Relaxed structures: Fm-3m TaC(100) on I4/mmm Pt2Si(112)

9 cells of TaC(100) on 4 of Pt2Si(112), with [013] along [1-31]; the film is strained by +3.8% and −2.0% in the plane and +0.0% along its normal. The learned potential PET-MAD placed the film on the substrate, for up to three pairs of terminations. DFT then relaxed up to 6 Å on each side of the interface, with the rest of the substrate held and the rest of the film rigid, and the same atoms of each slab alone.

The interface (54 C, 48 Pt, 24 Si and 54 Ta atoms), relaxed in r2SCAN+rVV10:
180
Lattice="4.0764 5.569 0 -12.2293 5.569 0 0 0 38.4" pbc="T T F"
Si -5.739 2.789 7.335
Si -1.662 2.789 7.335
Si -9.815 8.358 7.335
Si -5.739 8.358 7.335
Pt 0.376 1.43 7.449
Pt -7.777 6.999 7.449
Pt -3.7 6.999 7.449
Pt 0.376 6.999 7.449
Pt -7.776 4.143 7.452
Pt -3.699 4.143 7.452
Pt 0.377 4.143 7.452
Pt -7.776 9.712 7.452
Si -11.867 5.572 9.34
Si -7.79 5.573 9.34
Si -3.714 5.573 9.34
Si 0.363 5.572 9.34
Pt -1.672 1.387 9.406
Pt -5.749 4.186 9.409
Pt -1.672 4.186 9.409
Pt 2.404 4.186 9.409
Pt -9.825 6.956 9.406
Pt -5.749 6.956 9.406
Pt -1.672 6.956 9.406
Pt -5.749 9.755 9.409
Pt 0.334 1.393 11.4
Si -5.783 2.785 11.393
Si -1.706 2.785 11.393
Pt -7.819 4.177 11.4
Pt -3.743 4.177 11.4
Pt 0.334 4.177 11.4
Pt -7.819 6.962 11.4
Pt -3.742 6.962 11.4
Pt 0.334 6.962 11.4
Si -9.859 8.354 11.393
Si -5.783 8.354 11.393
Pt -7.819 9.746 11.4
Pt -5.785 6.93 13.335
Pt -1.721 1.416 13.438
Pt -5.75 4.149 13.443
Pt -1.701 4.166 13.442
Pt 2.368 4.193 13.403
Si -3.733 5.539 13.412
Si -11.911 5.598 13.41
Si -7.821 5.562 13.389
Si 0.33 5.563 13.406
Pt -9.906 6.996 13.43
Pt -1.712 6.958 13.402
Pt -5.771 9.772 13.357
Pt -7.848 6.985 15.282
Pt -3.745 6.999 15.34
Si -5.79 8.335 15.286
Pt -7.845 9.726 15.341
Pt 0.289 1.399 15.43
Pt -7.789 4.188 15.355
Pt 0.282 4.157 15.418
Pt 0.348 7.008 15.38
Pt -3.72 4.196 15.463
Si -5.799 2.685 15.574
Si -9.865 8.466 15.562
Si -1.721 2.825 15.672
Si 0.636 5.665 17.241
Pt -5.93 6.855 17.22
Pt -5.722 9.696 17.237
Pt -9.759 6.791 17.259
Pt -5.822 4.177 17.4
Si -11.801 5.426 17.372
Si -3.828 5.751 17.36
Pt -1.394 1.423 17.696
Pt -2.074 4.186 17.801
Pt 1.478 3.648 17.93
Si -7.84 5.447 17.881
Pt -1.036 7.144 17.888
C -2.04 1.113 19.843
C -1.588 4.202 19.88
C -4.775 4.823 19.948
C -7.928 5.447 19.874
C -1.16 7.305 19.944
C -4.307 7.932 19.938
C -7.486 8.533 19.924
Ta -0.194 2.31 20.03
Ta -3.443 2.993 19.959
Ta -6.61 3.593 20.013
C 1.586 3.578 19.97
Ta 3.427 4.84 19.973
Ta 0.22 5.427 19.994
C -11.106 6.066 19.978
Ta -2.997 6.084 19.99
Ta -6.084 6.708 19.975
Ta -9.275 7.298 19.974
Ta -5.71 9.744 19.978
Ta -2.08 1.121 22.147
C -0.246 2.358 22.124
C -3.399 2.956 22.09
C -6.586 3.598 22.136
Ta -1.601 4.239 22.138
C 3.384 4.841 22.122
C 0.222 5.439 22.135
Ta -7.948 5.469 22.149
C -2.964 6.062 22.138
C -6.124 6.683 22.132
C -9.285 7.294 22.123
C -5.662 9.762 22.129
Ta 1.634 3.548 22.172
Ta -4.724 4.79 22.172
Ta -11.106 6.055 22.181
Ta -1.176 7.303 22.16
Ta -4.311 7.89 22.188
Ta -7.499 8.567 22.182
Ta -0.216 2.332 24.346
Ta -3.416 2.981 24.348
Ta 3.394 4.809 24.35
Ta 0.207 5.452 24.349
Ta -5.689 9.795 24.349
C -2.046 1.113 24.362
Ta -6.576 3.579 24.354
C 1.571 3.595 24.376
C -1.593 4.195 24.362
C -4.777 4.832 24.387
C -7.932 5.438 24.377
C -11.105 6.061 24.393
Ta -2.953 6.062 24.351
Ta -6.12 6.677 24.35
Ta -9.285 7.296 24.356
C -1.136 7.296 24.372
C -4.318 7.926 24.395
C -7.475 8.529 24.395
Ta -2.048 1.111 26.587
C -0.236 2.349 26.587
C -3.407 2.967 26.587
C -6.577 3.586 26.587
Ta 1.576 3.586 26.587
Ta -1.595 4.205 26.587
Ta -4.765 4.824 26.587
C 3.387 4.824 26.587
Ta -7.936 5.442 26.587
C 0.217 5.442 26.587
Ta -11.107 6.061 26.587
C -2.954 6.061 26.587
C -6.124 6.68 26.587
C -9.295 7.299 26.587
Ta -1.142 7.299 26.587
Ta -4.312 7.918 26.587
Ta -7.483 8.536 26.587
C -5.671 9.774 26.587
C -2.049 1.11 28.832
Ta -0.237 2.348 28.755
Ta -3.407 2.967 28.755
Ta -6.578 3.586 28.755
C 1.575 3.585 28.832
C -1.596 4.204 28.832
C -4.766 4.823 28.832
Ta 3.387 4.824 28.755
C -7.937 5.442 28.832
Ta 0.216 5.442 28.755
C -11.107 6.061 28.832
Ta -2.954 6.061 28.755
Ta -6.125 6.68 28.755
Ta -9.296 7.299 28.755
C -1.143 7.298 28.832
C -4.313 7.917 28.832
C -7.484 8.536 28.832
Ta -5.672 9.774 28.755
Ta -2.047 1.114 30.884
Ta 1.577 3.59 30.884
Ta -1.594 4.208 30.884
Ta -4.764 4.827 30.884
Ta -7.935 5.446 30.884
Ta -11.105 6.065 30.884
Ta -1.141 7.302 30.884
Ta -4.311 7.921 30.884
Ta -7.482 8.54 30.884
C -0.235 2.352 31.102
C -3.406 2.97 31.102
C -6.577 3.589 31.102
C 3.388 4.827 31.102
C 0.218 5.446 31.102
C -2.953 6.064 31.102
C -6.123 6.683 31.102
C -9.294 7.302 31.102
C -5.671 9.777 31.102

The strained slab of Fm-3m TaC(100) alone (54 C and 54 Ta atoms), relaxed in r2SCAN+rVV10:
108
Lattice="4.0764 5.569 0 -12.2293 5.569 0 0 0 25.6" pbc="T T F"
C -2.056 1.124 7.184
C 1.567 3.599 7.184
C -1.603 4.218 7.184
C -4.774 4.837 7.184
C -7.944 5.456 7.184
C -11.115 6.075 7.184
C -1.15 7.312 7.184
C -4.321 7.931 7.184
C -7.492 8.55 7.184
Ta -0.245 2.362 7.381
Ta -3.415 2.981 7.381
Ta -6.586 3.599 7.381
Ta 3.379 4.837 7.381
Ta 0.208 5.456 7.381
Ta -2.962 6.074 7.381
Ta -6.133 6.693 7.381
Ta -9.303 7.312 7.381
Ta -5.68 9.787 7.381
C -0.245 2.361 9.445
C -3.415 2.98 9.445
C -6.586 3.599 9.445
C 3.379 4.836 9.445
C 0.208 5.455 9.445
C -2.962 6.074 9.445
C -6.133 6.693 9.445
C -9.303 7.312 9.445
C -5.68 9.787 9.445
Ta -2.056 1.124 9.499
Ta 1.567 3.599 9.499
Ta -1.603 4.218 9.499
Ta -4.774 4.837 9.499
Ta -7.944 5.456 9.499
Ta -11.115 6.074 9.499
Ta -1.15 7.312 9.499
Ta -4.321 7.931 9.499
Ta -7.492 8.549 9.499
C -2.056 1.125 11.706
Ta -0.244 2.363 11.655
Ta -3.415 2.982 11.655
Ta -6.585 3.6 11.655
C 1.567 3.601 11.706
C -1.603 4.219 11.706
C -4.774 4.838 11.706
Ta 3.379 4.838 11.655
C -7.944 5.457 11.706
Ta 0.208 5.457 11.655
C -11.115 6.076 11.706
Ta -2.962 6.075 11.655
Ta -6.133 6.694 11.655
Ta -9.303 7.313 11.655
C -1.15 7.313 11.706
C -4.321 7.932 11.706
C -7.492 8.551 11.706
Ta -5.68 9.788 11.655
Ta -2.056 1.124 13.907
C -0.244 2.362 13.907
C -3.415 2.98 13.907
C -6.585 3.599 13.907
Ta 1.567 3.599 13.907
Ta -1.603 4.218 13.907
Ta -4.774 4.837 13.907
C 3.379 4.837 13.907
Ta -7.944 5.455 13.907
C 0.209 5.455 13.907
Ta -11.115 6.074 13.907
C -2.962 6.074 13.907
C -6.132 6.693 13.907
C -9.303 7.312 13.907
Ta -1.15 7.312 13.907
Ta -4.321 7.931 13.907
Ta -7.491 8.549 13.907
C -5.68 9.787 13.907
Ta -0.245 2.361 16.075
Ta -3.416 2.98 16.075
Ta -6.586 3.599 16.075
Ta 3.378 4.837 16.075
Ta 0.208 5.455 16.075
Ta -2.963 6.074 16.075
Ta -6.133 6.693 16.075
Ta -9.304 7.312 16.075
Ta -5.68 9.787 16.075
C -2.057 1.123 16.152
C 1.567 3.598 16.152
C -1.604 4.217 16.152
C -4.774 4.836 16.152
C -7.945 5.455 16.152
C -11.116 6.074 16.152
C -1.151 7.311 16.152
C -4.322 7.93 16.152
C -7.492 8.549 16.152
Ta -2.055 1.127 18.204
Ta 1.569 3.603 18.204
Ta -1.602 4.221 18.204
Ta -4.772 4.84 18.204
Ta -7.943 5.459 18.204
Ta -11.114 6.078 18.204
Ta -1.149 7.315 18.204
Ta -4.32 7.934 18.204
Ta -7.49 8.553 18.204
C -0.244 2.365 18.422
C -3.414 2.983 18.422
C -6.585 3.602 18.422
C 3.38 4.84 18.422
C 0.209 5.459 18.422
C -2.961 6.077 18.422
C -6.132 6.696 18.422
C -9.302 7.315 18.422
C -5.679 9.79 18.422
